Relaxed structures: Fm-3m NbC(100) on F-43m BeTe(100)

13 cells of NbC(100) on 8 of BeTe(100), with [05-1] along [001]; the film is strained by −1.1% and −1.1% in the plane and +0.5% along its normal. The learned potential PET-MAD placed the film on the substrate, for up to three pairs of terminations. DFT then relaxed up to 6 Å on each side of the interface, with the rest of the substrate held and the rest of the film rigid, and the same atoms of each slab alone.

The interface (56 Be, 78 C, 78 Nb and 56 Te atoms), relaxed in r2SCAN+rVV10:
268
Lattice="7.983 7.983 0 -7.983 7.983 0 0 0 44.8" pbc="T T F"
Te -1.991 3.789 6.746
Te 1.998 4.192 6.748
Te -5.982 7.781 6.746
Te 2.001 7.781 6.746
Te -1.994 8.183 6.748
Te 5.989 8.183 6.748
Te -1.991 11.772 6.746
Te 1.998 12.175 6.748
Be -1.915 5.987 6.991
Be -5.907 9.978 6.991
Be 2.076 9.978 6.991
Be -1.915 13.97 6.991
Be 0.003 0.01 8.211
Be -3.988 4.002 8.211
Be 0.003 3.984 8.213
Be 3.995 4.002 8.211
Be -3.988 7.975 8.213
Be 0.003 7.993 8.211
Be 3.995 7.975 8.213
Be 0.003 11.967 8.213
Te 0.015 1.995 9.669
Te -3.977 5.987 9.669
Te -0.015 5.99 9.66
Te 4.006 5.987 9.669
Te -4.006 9.981 9.66
Te 0.015 9.978 9.669
Te 3.977 9.981 9.66
Te -0.015 13.973 9.66
Be -1.996 1.996 11.066
Be 1.996 1.996 11.066
Be -5.987 5.987 11.066
Be -1.996 5.987 11.066
Be 1.996 5.987 11.066
Be 5.987 5.987 11.066
Be -1.996 9.979 11.066
Be 1.996 9.979 11.066
Te -1.996 3.991 12.478
Te 1.996 3.991 12.478
Te -5.987 7.983 12.478
Te -1.996 7.983 12.478
Te 1.996 7.983 12.478
Te 5.987 7.983 12.478
Te -1.996 11.974 12.478
Te 1.996 11.974 12.478
Be 0 0 13.889
Be -3.991 3.991 13.889
Be 0 3.991 13.889
Be 3.991 3.992 13.889
Be -3.991 7.983 13.889
Be 0 7.983 13.889
Be 3.991 7.983 13.889
Be 0 11.974 13.889
Te 0 1.996 15.3
Te -3.992 5.987 15.3
Te 0 5.987 15.3
Te 3.991 5.987 15.3
Te -3.992 9.979 15.3
Te 0 9.979 15.3
Te 3.991 9.979 15.3
Te 0 13.97 15.3
Be -1.996 1.996 16.711
Be 1.996 1.996 16.711
Be -5.987 5.987 16.711
Be -1.996 5.987 16.711
Be 1.996 5.987 16.711
Be 5.987 5.987 16.711
Be -1.996 9.979 16.711
Be 1.996 9.979 16.711
Te -1.996 3.991 18.122
Te 1.996 3.991 18.122
Te -5.987 7.983 18.122
Te -1.996 7.983 18.122
Te 1.996 7.983 18.122
Te 5.987 7.983 18.122
Te -1.996 11.974 18.122
Te 1.996 11.974 18.122
Be -0.003 3.939 19.533
Be 3.991 3.989 19.498
Be -3.994 7.948 19.53
Be 0.001 7.985 19.515
Be 3.993 8.012 19.535
Be 7.982 7.981 19.537
Be 0.002 12.022 19.531
Be -3.99 3.991 19.556
Te 0.027 5.952 20.883
Te 4.018 5.99 20.874
Te -4.021 9.967 20.868
Te -0.024 10.016 20.89
Te 0.009 1.943 20.994
Te -3.987 5.968 21.006
Te 3.987 9.997 21.011
Te -0.012 14.014 20.987
Be -2.061 10.039 22.249
Be 2.052 5.918 22.25
Be -1.91 5.991 22.329
Be 1.917 9.978 22.343
Be -1.971 2.003 22.428
Be 5.936 6.038 22.367
Be -5.931 9.908 22.369
Be 1.964 13.955 22.421
Te 1.757 7.858 23.636
Te -1.756 8.114 23.644
Te 2.216 3.935 23.696
Te -2.219 12.006 23.697
Te -1.879 4.028 23.82
Te 1.865 11.963 23.838
Te 5.855 7.947 23.879
Te -5.84 7.983 23.877
Be 0.299 4.5 24.879
Be -3.591 7.596 24.9
Be 3.602 8.267 24.913
Be -0.313 11.371 24.867
C 0.561 4.861 26.584
C -3.127 7.267 26.591
C 3.131 8.533 26.611
C -0.559 10.942 26.562
C 1.2 1.77 26.73
C 3.71 5.44 26.678
C 0.001 7.9 26.747
C -3.709 10.367 26.671
C -1.201 14.038 26.726
Nb 2.453 3.613 26.761
C -2.492 4.219 26.832
C -6.16 6.645 26.787
Nb 1.846 6.712 26.795
Nb -5.004 8.528 26.847
Nb -1.842 9.091 26.777
C 6.162 9.161 26.798
C 2.494 11.575 26.83
Nb -2.453 12.198 26.756
Nb -0.663 2.957 26.899
Nb -4.318 5.407 26.908
Nb -1.265 6.045 26.874
Nb 4.999 7.277 26.853
Nb 1.268 9.752 26.872
Nb 4.323 10.393 26.92
Nb 0.671 12.846 26.887
Nb -0.003 15.886 26.864
C 2.464 3.61 28.932
C -1.228 6.069 28.95
C 1.851 6.669 28.92
C -1.851 9.134 28.917
C 1.227 9.735 28.948
Nb -3.692 10.364 28.949
C -2.46 12.192 28.931
Nb 1.234 1.785 29.004
C -0.609 2.99 28.986
Nb 0.636 4.841 28.956
Nb 3.699 5.435 28.954
C -4.303 5.453 28.986
Nb -6.149 6.694 29.033
Nb -3.087 7.316 28.969
C 4.925 7.268 28.978
Nb -0.004 7.902 28.973
C -4.923 8.533 28.977
Nb 3.085 8.488 28.975
Nb 6.151 9.106 29.04
C 4.303 10.351 28.991
Nb -0.637 10.963 28.95
C 0.612 12.812 28.983
Nb -1.226 14.014 29.002
C 0.002 15.883 28.966
Nb -2.446 4.23 29.055
Nb 2.444 11.577 29.051
C 1.232 1.762 31.246
Nb -0.615 2.989 31.198
Nb 2.454 3.608 31.177
C 0.616 4.833 31.221
Nb -4.298 5.443 31.207
C 3.684 5.442 31.227
Nb -1.23 6.058 31.175
Nb 1.834 6.678 31.165
C -3.068 7.29 31.228
Nb 4.908 7.284 31.189
C 0.001 7.901 31.229
Nb -4.907 8.516 31.187
C 3.069 8.512 31.231
Nb -1.832 9.125 31.163
Nb 1.232 9.745 31.175
C -3.683 10.359 31.225
Nb 4.301 10.358 31.211
C -0.615 10.969 31.218
Nb -2.453 12.194 31.176
Nb 0.616 12.814 31.195
C -1.232 14.039 31.245
Nb 0 15.884 31.193
C -2.459 4.218 31.266
C -6.14 6.672 31.258
C 6.141 9.13 31.26
C 2.46 11.583 31.265
Nb 1.229 1.76 33.461
C -0.613 2.988 33.461
C 2.457 3.602 33.461
Nb -2.455 4.216 33.461
Nb 0.615 4.83 33.461
C -4.298 5.444 33.461
Nb 3.685 5.444 33.461
C -1.227 6.058 33.461
Nb -6.14 6.673 33.461
C 1.843 6.673 33.461
Nb -3.07 7.287 33.461
C 4.913 7.287 33.461
Nb 0.001 7.901 33.461
C -4.912 8.515 33.461
Nb 3.071 8.515 33.461
C -1.841 9.129 33.461
Nb 6.142 9.129 33.461
C 1.229 9.743 33.461
Nb -3.684 10.357 33.461
C 4.299 10.357 33.461
Nb -0.613 10.971 33.461
Nb 2.457 11.585 33.461
C -2.455 12.199 33.461
C 0.615 12.813 33.461
Nb -1.227 14.041 33.461
C 0.001 15.884 33.461
C 1.23 1.76 35.715
Nb -0.613 2.989 35.662
Nb 2.458 3.603 35.662
C -2.454 4.216 35.715
C 0.616 4.83 35.715
Nb -4.297 5.445 35.662
C 3.687 5.444 35.715
Nb -1.227 6.059 35.662
C -6.138 6.673 35.715
Nb 1.844 6.673 35.662
C -3.068 7.287 35.715
Nb 4.914 7.287 35.662
C 0.002 7.901 35.715
Nb -4.911 8.515 35.662
C 3.073 8.515 35.715
Nb -1.841 9.129 35.662
C 6.143 9.129 35.715
Nb 1.23 9.744 35.662
C -3.682 10.357 35.715
Nb 4.3 10.358 35.662
C -0.612 10.971 35.715
C 2.459 11.585 35.715
Nb -2.455 12.2 35.662
Nb 0.616 12.814 35.662
C -1.226 14.042 35.715
Nb 0.002 15.884 35.662
Nb 1.233 1.764 37.79
Nb -2.452 4.22 37.79
Nb 0.619 4.834 37.79
Nb 3.689 5.448 37.79
Nb -6.136 6.676 37.79
Nb -3.066 7.29 37.79
Nb 0.004 7.904 37.79
Nb 3.075 8.519 37.79
Nb 6.145 9.133 37.79
Nb -3.68 10.361 37.79
Nb -0.61 10.975 37.79
Nb 2.461 11.589 37.79
Nb -1.224 14.045 37.79
C -0.609 2.99 38.017
C 2.461 3.604 38.017
C -4.294 5.446 38.017
C -1.223 6.06 38.017
C 1.847 6.674 38.017
C 4.917 7.288 38.017
C -4.908 8.516 38.017
C -1.838 9.131 38.017
C 1.233 9.745 38.017
C 4.303 10.359 38.017
C -2.452 12.201 38.017
C 0.619 12.815 38.017
C 0.005 15.885 38.017

The strained slab of Fm-3m NbC(100) alone (78 C and 78 Nb atoms), relaxed in r2SCAN+rVV10:
156
Lattice="7.983 7.983 0 -7.983 7.983 0 0 0 25.6" pbc="T T F"
C 1.23 1.752 7.164
C -2.454 4.208 7.164
C 0.616 4.822 7.164
C 3.686 5.436 7.164
C -6.139 6.665 7.164
C -3.068 7.279 7.164
C 0.002 7.893 7.164
C 3.072 8.507 7.164
C 6.143 9.121 7.164
C -3.683 10.349 7.164
C -0.612 10.963 7.164
C 2.458 11.577 7.164
C -1.226 14.034 7.164
Nb -0.612 2.981 7.34
Nb 2.458 3.595 7.34
Nb -4.297 5.437 7.34
Nb -1.226 6.051 7.34
Nb 1.844 6.665 7.339
Nb 4.915 7.279 7.34
Nb -4.911 8.507 7.34
Nb -1.84 9.121 7.339
Nb 1.23 9.735 7.34
Nb 4.301 10.349 7.34
Nb -2.454 12.192 7.34
Nb 0.616 12.806 7.34
Nb 0.002 15.876 7.34
C -0.612 2.98 9.419
C 2.458 3.594 9.419
C -4.297 5.437 9.419
C -1.226 6.051 9.419
C 1.844 6.665 9.419
C 4.915 7.279 9.419
C -4.911 8.507 9.419
C -1.84 9.121 9.419
C 1.23 9.735 9.419
C 4.3 10.349 9.419
C -2.454 12.192 9.419
C 0.616 12.806 9.419
C 0.002 15.876 9.419
Nb 1.23 1.752 9.484
Nb -2.454 4.208 9.484
Nb 0.616 4.822 9.484
Nb 3.686 5.436 9.484
Nb -6.139 6.665 9.484
Nb -3.069 7.279 9.484
Nb 0.002 7.893 9.484
Nb 3.072 8.507 9.484
Nb 6.143 9.121 9.484
Nb -3.683 10.349 9.484
Nb -0.612 10.963 9.484
Nb 2.458 11.577 9.484
Nb -1.226 14.034 9.484
C 1.23 1.752 11.716
Nb -0.612 2.981 11.664
Nb 2.459 3.595 11.664
C -2.454 4.208 11.716
C 0.616 4.822 11.716
Nb -4.296 5.437 11.664
C 3.686 5.436 11.716
Nb -1.226 6.051 11.664
C -6.139 6.665 11.716
Nb 1.844 6.665 11.664
C -3.068 7.279 11.716
Nb 4.916 7.279 11.664
C 0.002 7.893 11.716
Nb -4.911 8.507 11.664
C 3.072 8.507 11.716
Nb -1.84 9.122 11.664
C 6.143 9.121 11.716
Nb 1.23 9.735 11.664
C -3.682 10.349 11.716
Nb 4.3 10.349 11.664
C -0.612 10.963 11.716
C 2.458 11.577 11.716
Nb -2.455 12.192 11.664
Nb 0.617 12.806 11.664
C -1.226 14.033 11.716
Nb 0.001 15.876 11.664
Nb 1.23 1.752 13.936
C -0.612 2.98 13.936
C 2.458 3.594 13.936
Nb -2.454 4.208 13.936
Nb 0.616 4.822 13.936
C -4.296 5.437 13.936
Nb 3.686 5.437 13.936
C -1.226 6.051 13.936
Nb -6.139 6.665 13.936
C 1.844 6.665 13.936
Nb -3.068 7.279 13.936
C 4.915 7.279 13.936
Nb 0.002 7.893 13.936
C -4.911 8.507 13.936
Nb 3.072 8.507 13.936
C -1.84 9.121 13.936
Nb 6.143 9.121 13.936
C 1.23 9.735 13.936
Nb -3.682 10.349 13.936
C 4.301 10.349 13.936
Nb -0.612 10.963 13.936
Nb 2.458 11.577 13.936
C -2.454 12.191 13.936
C 0.616 12.806 13.936
Nb -1.226 14.034 13.936
C 0.002 15.876 13.936
Nb -0.611 2.981 16.137
Nb 2.459 3.595 16.137
Nb -4.296 5.437 16.137
Nb -1.225 6.051 16.137
Nb 1.845 6.665 16.137
Nb 4.915 7.279 16.137
Nb -4.91 8.508 16.137
Nb -1.84 9.122 16.137
Nb 1.231 9.736 16.137
Nb 4.301 10.35 16.137
Nb -2.454 12.192 16.137
Nb 0.617 12.806 16.137
Nb 0.003 15.877 16.137
C 1.232 1.752 16.19
C -2.453 4.209 16.19
C 0.617 4.823 16.19
C 3.688 5.437 16.19
C -6.137 6.665 16.19
C -3.067 7.279 16.19
C 0.003 7.893 16.19
C 3.074 8.507 16.19
C 6.144 9.121 16.19
C -3.681 10.349 16.19
C -0.611 10.963 16.19
C 2.46 11.577 16.19
C -1.225 14.034 16.19
Nb 1.234 1.756 18.265
Nb -2.451 4.212 18.265
Nb 0.62 4.826 18.265
Nb 3.69 5.44 18.265
Nb -6.135 6.669 18.265
Nb -3.065 7.283 18.265
Nb 0.006 7.897 18.265
Nb 3.076 8.511 18.265
Nb 6.146 9.125 18.265
Nb -3.679 10.353 18.265
Nb -0.608 10.967 18.265
Nb 2.462 11.581 18.265
Nb -1.222 14.037 18.265
C -0.608 2.982 18.491
C 2.462 3.596 18.491
C -4.293 5.438 18.491
C -1.222 6.052 18.491
C 1.848 6.667 18.491
C 4.919 7.281 18.491
C -4.907 8.509 18.491
C -1.836 9.123 18.491
C 1.234 9.737 18.491
C 4.304 10.351 18.491
C -2.45 12.193 18.491
C 0.62 12.807 18.491
C 0.006 15.878 18.491

The interface (56 Be, 78 C, 78 Nb and 56 Te atoms), relaxed in r2SCAN+rVV10:
268
Lattice="7.983 7.983 0 -7.983 7.983 0 0 0 48" pbc="T T F"
Te -1.99 3.984 6.757
Te -5.982 7.976 6.757
Te 2.001 7.976 6.757
Te -1.99 11.967 6.757
Be -3.439 3.992 8.515
Be -0.546 3.994 8.521
Be -7.43 7.983 8.515
Be -4.538 7.985 8.521
Be 0.553 7.983 8.515
Be 3.445 7.985 8.521
Be -3.439 11.975 8.515
Be -0.546 11.977 8.521
Te 0 1.996 9.767
Te -3.992 5.988 9.767
Te 0.001 5.991 9.769
Te 3.991 5.988 9.767
Te -3.99 9.982 9.769
Te 0 9.979 9.767
Te 3.993 9.982 9.769
Te 0.001 13.974 9.769
Be 1.996 2.022 11.192
Be -1.996 6.014 11.192
Be 1.996 5.963 11.192
Be 5.987 6.014 11.192
Be -1.996 9.955 11.192
Be 1.996 10.005 11.192
Be 5.987 9.955 11.192
Be 1.996 13.946 11.192
Te -1.996 3.991 12.595
Te 1.996 3.991 12.595
Te -5.987 7.983 12.595
Te -1.996 7.983 12.595
Te 1.996 7.983 12.595
Te 5.987 7.983 12.595
Te -1.996 11.974 12.595
Te 1.996 11.974 12.595
Be 0 0 14.006
Be -3.991 3.991 14.006
Be 0 3.991 14.006
Be 3.991 3.992 14.006
Be -3.991 7.983 14.006
Be 0 7.983 14.006
Be 3.991 7.983 14.006
Be 0 11.974 14.006
Te 0 1.996 15.417
Te -3.992 5.987 15.417
Te 0 5.987 15.417
Te 3.991 5.987 15.417
Te -3.992 9.979 15.417
Te 0 9.979 15.417
Te 3.991 9.979 15.417
Te 0 13.97 15.417
Be -1.996 1.996 16.828
Be 1.996 1.996 16.828
Be -5.987 5.987 16.828
Be -1.996 5.987 16.828
Be 1.996 5.987 16.828
Be 5.987 5.987 16.828
Be -1.996 9.979 16.828
Be 1.996 9.979 16.828
Te -1.996 3.991 18.24
Te 1.996 3.991 18.24
Te -5.987 7.983 18.24
Te -1.996 7.983 18.24
Te 1.996 7.983 18.24
Te 5.987 7.983 18.24
Te -1.996 11.974 18.24
Te 1.996 11.974 18.24
Be 0 0 19.651
Be -3.991 3.991 19.651
Be 0 3.991 19.651
Be 3.992 3.991 19.651
Be -3.991 7.983 19.651
Be 0 7.983 19.651
Be 3.991 7.983 19.651
Be 0 11.974 19.651
Te 0.004 5.989 21.04
Te 3.992 9.98 21.026
Te 0.033 1.998 21.073
Te -4.014 6.004 21.079
Te 4.029 5.976 21.077
Te -3.984 9.978 21.075
Te -0.02 9.976 21.076
Te 0 13.972 21.062
Be -2.004 2.004 22.411
Be -1.979 6.011 22.444
Be 1.994 5.969 22.427
Be 2.013 9.982 22.425
Be -5.939 9.979 22.521
Be -2.026 9.972 22.521
Be -1.945 13.97 22.517
Be 1.954 13.987 22.505
Te -1.993 4.003 23.81
Te 2.004 7.966 23.809
Te 2.025 4.027 23.934
Te 6.023 8.045 23.877
Te 1.978 11.951 23.874
Te -5.984 7.993 23.991
Te -2.011 7.954 23.96
Te -1.986 11.958 23.983
Be -0.028 3.482 25.046
Be -3.976 4.484 25.035
Be 4 7.541 25.039
Be 0.046 8.486 25.074
Be -0.007 0.721 25.165
Be 4.001 4.66 25.179
Be -3.998 7.263 25.181
Be 0.033 11.32 25.173
Te 4.277 6.203 26.897
Te 0.453 9.83 26.906
Te -0.236 2.203 26.953
Te -4.101 5.751 26.955
C -0.921 4.255 29.797
C 2.145 4.859 29.801
C -1.538 7.329 29.786
C 1.534 7.934 29.799
C 4.61 8.547 29.79
C -5.22 9.773 29.792
C -2.154 10.403 29.802
C 0.928 11.024 29.846
C 3.989 11.62 29.799
C 0.308 14.08 29.784
C -0.31 1.161 29.869
Nb -2.145 2.405 29.935
Nb 0.925 3.015 29.931
Nb -2.763 5.489 29.919
C 5.226 5.465 29.856
C -4.608 6.731 29.868
Nb 3.374 6.698 29.922
Nb -0.314 9.177 29.921
Nb 2.762 9.778 29.947
Nb 0.306 6.095 29.954
Nb 6.447 7.316 29.97
Nb -6.447 7.935 29.978
Nb -3.38 8.557 29.972
Nb -3.991 11.617 29.973
Nb -0.924 12.241 29.974
Nb 2.151 12.855 29.951
C -2.15 2.41 32.036
C 0.919 3.026 32.047
C -2.759 5.481 32.043
C 0.307 6.095 32.034
C -3.375 8.552 32.049
C 2.765 9.78 32.035
C -3.992 11.621 32.05
C 2.154 12.848 32.048
Nb -0.311 1.188 32.105
Nb -0.925 4.255 32.09
Nb 2.142 4.868 32.096
Nb 5.212 5.484 32.109
Nb -4.596 6.704 32.106
C 3.374 6.71 32.05
Nb -1.527 7.324 32.093
C 6.446 7.324 32.051
C -6.446 7.937 32.054
Nb 1.536 7.937 32.09
Nb 4.597 8.552 32.095
C -0.304 9.165 32.051
Nb -5.223 9.785 32.11
Nb -2.141 10.389 32.106
Nb 0.927 11.004 32.1
Nb 4.001 11.62 32.091
C -0.921 12.236 32.051
Nb 0.31 14.075 32.114
C -0.306 1.183 34.344
Nb -2.147 2.412 34.28
Nb 0.922 3.024 34.285
C -0.919 4.253 34.335
C 2.151 4.868 34.338
Nb -2.763 5.481 34.283
C 5.221 5.481 34.345
Nb 0.309 6.095 34.278
C -4.603 6.71 34.344
Nb 3.38 6.709 34.284
C -1.534 7.323 34.337
Nb 6.449 7.325 34.286
Nb -6.446 7.939 34.288
C 1.536 7.938 34.335
Nb -3.377 8.55 34.286
C 4.608 8.552 34.337
Nb -0.306 9.167 34.284
C -5.219 9.779 34.341
Nb 2.764 9.779 34.279
C -2.148 10.395 34.341
C 0.923 11.008 34.341
Nb -3.991 11.623 34.286
C 3.992 11.623 34.336
Nb -0.921 12.236 34.287
Nb 2.151 12.849 34.285
C 0.309 14.079 34.342
Nb -0.305 1.183 36.554
C -2.147 2.411 36.554
C 0.923 3.025 36.554
Nb -0.919 4.253 36.554
Nb 2.151 4.867 36.554
C -2.762 5.481 36.554
Nb 5.221 5.481 36.554
C 0.309 6.096 36.554
Nb -4.604 6.71 36.554
C 3.379 6.71 36.554
Nb -1.533 7.324 36.554
C 6.45 7.324 36.554
C -6.446 7.938 36.554
Nb 1.537 7.938 36.554
C -3.376 8.552 36.554
Nb 4.607 8.552 36.554
C -0.305 9.166 36.554
Nb -5.218 9.78 36.554
C 2.765 9.78 36.554
Nb -2.148 10.394 36.554
Nb 0.923 11.008 36.554
C -3.99 11.622 36.554
Nb 3.993 11.622 36.554
C -0.919 12.236 36.554
C 2.151 12.85 36.554
Nb 0.309 14.079 36.554
C -0.304 1.183 38.809
Nb -2.147 2.412 38.755
Nb 0.924 3.026 38.755
C -0.918 4.253 38.809
C 2.152 4.867 38.809
Nb -2.761 5.482 38.755
C 5.223 5.482 38.809
Nb 0.309 6.096 38.755
C -4.602 6.71 38.809
Nb 3.38 6.71 38.755
C -1.532 7.324 38.809
Nb 6.45 7.324 38.755
Nb -6.445 7.938 38.755
C 1.538 7.938 38.809
Nb -3.375 8.552 38.755
C 4.609 8.552 38.809
Nb -0.305 9.167 38.755
C -5.217 9.78 38.809
Nb 2.766 9.781 38.755
C -2.146 10.394 38.809
C 0.924 11.008 38.809
Nb -3.989 11.623 38.755
C 3.995 11.622 38.809
Nb -0.919 12.237 38.755
Nb 2.152 12.851 38.755
C 0.31 14.079 38.809
Nb -0.302 1.187 40.884
Nb -0.916 4.257 40.884
Nb 2.155 4.871 40.884
Nb 5.225 5.485 40.884
Nb -4.6 6.713 40.884
Nb -1.53 7.328 40.884
Nb 1.541 7.942 40.884
Nb 4.611 8.556 40.884
Nb -5.214 9.784 40.884
Nb -2.144 10.398 40.884
Nb 0.926 11.012 40.884
Nb 3.997 11.626 40.884
Nb 0.312 14.082 40.884
C -2.144 2.413 41.11
C 0.927 3.027 41.11
C -2.758 5.483 41.11
C 0.313 6.097 41.11
C 3.383 6.711 41.11
C 6.453 7.326 41.11
C -6.442 7.94 41.11
C -3.372 8.554 41.11
C -0.301 9.168 41.11
C 2.769 9.782 41.11
C -3.986 11.624 41.11
C -0.916 12.238 41.11
C 2.155 12.852 41.11
